Relaxed structures from a DFT study of one Pb atom on free-standing monolayer h-BN with a single B vacancy

They can include metastable forms and reference structures, such as a clean host or a free molecule. Learned potentials proposed many of the starting structures, and made any amorphous part.

A slab (B35N36Pb, net moment 1 μB), relaxed in r2SCAN+rVV10:
72
Lattice="14.9964 0 0 -7.4982 12.9873 0 0 0 14" pbc="T T F"
N 2.501 5.777 5.824
B 1.246 6.491 5.813
B 3.751 6.497 5.839
N -1.258 7.934 5.823
N 1.242 7.933 5.779
N 3.745 7.936 5.84
B -0.007 8.656 5.789
B 2.494 8.657 5.812
N -0.009 10.1 5.785
N 2.489 10.097 5.845
B -1.255 10.823 5.822
B 1.244 10.822 5.818
N -1.247 12.267 5.836
B 5.012 0.007 5.912
B 7.502 0.001 5.852
N 5.007 1.449 5.921
N 7.505 1.445 5.89
B 6.258 2.17 5.896
N 3.757 3.615 5.916
N 6.255 3.612 5.905
B 2.51 4.34 5.902
B 5.007 4.335 5.891
B 7.504 4.332 5.943
N -2.503 5.768 5.933
N -0.005 5.767 5.861
N 5.003 5.778 5.879
B -1.256 6.49 5.868
B 11.244 6.492 5.949
N -3.755 7.937 5.934
B -2.507 8.657 5.87
N -2.509 10.103 5.866
N 1.247 12.265 5.852
N 10.001 1.44 6.042
B 3.76 2.173 5.988
B 8.756 2.163 5.962
N 1.262 3.625 5.996
N 8.752 3.608 5.976
B -0.003 4.328 5.977
B 10.001 4.325 6.004
B 12.494 4.325 6.023
N 7.5 5.775 5.969
N 9.996 5.772 5.982
B 6.251 6.501 5.951
B 8.746 6.498 5.999
N 6.246 7.941 6.028
B 4.991 8.658 5.964
B 9.991 8.657 6.021
B -3.754 10.823 5.981
B 3.735 10.816 5.998
N -3.731 12.271 6.002
B 2.496 12.982 5.976
N -1.253 3.604 6.072
N 11.25 3.599 6.07
N 8.741 7.943 6.061
B 7.488 8.67 6.15
N -5.006 10.101 6.072
N 4.978 10.086 6.07
N 3.728 12.257 6.077
B 2.537 0.011 6.216
N 2.518 1.457 6.155
B 1.271 2.199 6.226
B 11.256 2.15 6.165
B 13.743 2.166 6.329
B 8.741 10.813 6.311
N 12.494 1.427 6.392
N 7.48 10.104 6.372
B 6.18 10.808 6.457
B 4.955 12.936 6.465
N 0.038 1.586 6.579
N -6.108 12.224 6.56
N 6.05 12.147 6.893
Pb 0.056 0.035 8.221

A slab (B35N36Pb, net moment 1 μB), relaxed in r2SCAN+rVV10:
72
Lattice="14.9964 0 0 -7.4982 12.9873 0 0 0 14" pbc="T T F"
N -2.501 5.774 5.839
N -0.001 5.782 5.84
N 2.497 5.774 5.846
B -1.251 6.498 5.809
B 1.248 6.498 5.813
B 3.746 6.489 5.847
B 11.247 6.489 5.839
N -3.749 7.932 5.825
N -1.252 7.944 5.777
N 1.25 7.944 5.781
N 3.746 7.932 5.833
B -2.503 8.662 5.813
B -0.001 8.665 5.787
B 2.5 8.662 5.819
N -0.001 10.108 5.822
B 7.496 0.003 5.947
B 7.496 4.322 5.94
N 4.995 5.765 5.885
N 7.496 5.763 5.903
N 9.998 5.765 5.878
B 6.246 6.482 5.894
B 8.747 6.483 5.891
N 6.246 7.926 5.922
N 8.747 7.925 5.918
B 4.995 8.643 5.912
B 9.998 8.643 5.905
N -2.505 10.107 5.862
N 2.502 10.108 5.865
B -1.253 10.829 5.867
B 1.249 10.829 5.868
N -1.254 12.27 5.932
N 1.25 12.27 5.933
B 4.994 0.004 6.022
B 9.998 0.005 6.021
N 7.496 1.443 5.979
B 6.241 2.163 6
B 8.75 2.163 5.997
N 3.742 3.606 6.036
N 6.244 3.603 5.97
N 8.748 3.604 5.967
N 11.25 3.607 6.028
B -2.498 4.335 5.963
B -0.002 4.344 5.994
B 2.494 4.333 5.97
B 4.991 4.322 5.957
B 10.001 4.322 5.95
B 7.497 8.644 5.99
N -4.994 10.081 6
N 4.991 10.082 6.004
B -3.752 10.825 5.979
B 3.749 10.825 5.982
N 4.987 1.444 6.065
N 10.004 1.445 6.06
N -1.254 3.631 6.069
N 1.25 3.63 6.073
N -3.753 12.27 6.072
N 3.75 12.271 6.073
B 3.731 2.164 6.159
B 11.261 2.166 6.151
N 7.498 10.077 6.158
B 6.235 10.784 6.221
B 8.763 10.786 6.227
B 2.5 0.003 6.326
B 12.49 0.008 6.316
N 2.485 1.454 6.387
N 12.507 1.456 6.376
B -1.23 2.23 6.457
B 1.225 2.228 6.462
N -6.146 12.162 6.577
N 6.14 12.164 6.567
N -0.004 1.674 6.893
Pb 7.498 12.923 8.223
